Relaxed crystal structures

Pd2AuH2 (I4/mmm), relaxed in r2SCAN:
{"group": "I4/mmm", "cell": {"a": 3.086, "c": 11.354}, "sites": [["Pd", "4e", 0, 0, 0.3409], ["Au", "2a", 0, 0, 0], ["H", "4d", 0, 0.5, 0.25]]}

Pt2CuH2 (I4/mmm), relaxed in r2SCAN:
{"group": "I4/mmm", "cell": {"a": 3.006, "c": 10.867}, "sites": [["Pt", "4e", 0, 0, 0.3588], ["Cu", "2a", 0, 0, 0], ["H", "4d", 0, 0.5, 0.25]]}

PdCuH (P4/nmm), relaxed in r2SCAN:
{"group": "P4/nmm", "origin": 2, "cell": {"a": 2.953, "c": 6.822}, "sites": [["Pd", "2c", 0.25, 0.25, 0.1649], ["Cu", "2c", 0.25, 0.25, 0.5933], ["H", "2a", 0.75, 0.25, 0]]}

Pt2CdH2 (I4/mmm), relaxed in r2SCAN:
{"group": "I4/mmm", "cell": {"a": 2.955, "c": 12.975}, "sites": [["Pt", "4e", 0, 0, 0.3449], ["Cd", "2a", 0, 0, 0], ["H", "4d", 0, 0.5, 0.25]]}

Pt2AgH2 (I4/mmm), relaxed in r2SCAN:
{"group": "I4/mmm", "cell": {"a": 2.971, "c": 12.433}, "sites": [["Pt", "4e", 0, 0, 0.3442], ["Ag", "2a", 0, 0, 0], ["H", "4d", 0, 0.5, 0.25]]}

Pd2CuH2 (I4/mmm), relaxed in r2SCAN:
{"group": "I4/mmm", "cell": {"a": 3.017, "c": 10.513}, "sites": [["Pd", "4e", 0, 0, 0.3537], ["Cu", "2a", 0, 0, 0], ["H", "4d", 0, 0.5, 0.25]]}

Pt2AuH2 (I4/mmm), relaxed in r2SCAN:
{"group": "I4/mmm", "cell": {"a": 3.036, "c": 12.015}, "sites": [["Pt", "4e", 0, 0, 0.3442], ["Au", "2a", 0, 0, 0], ["H", "4d", 0, 0.5, 0.25]]}
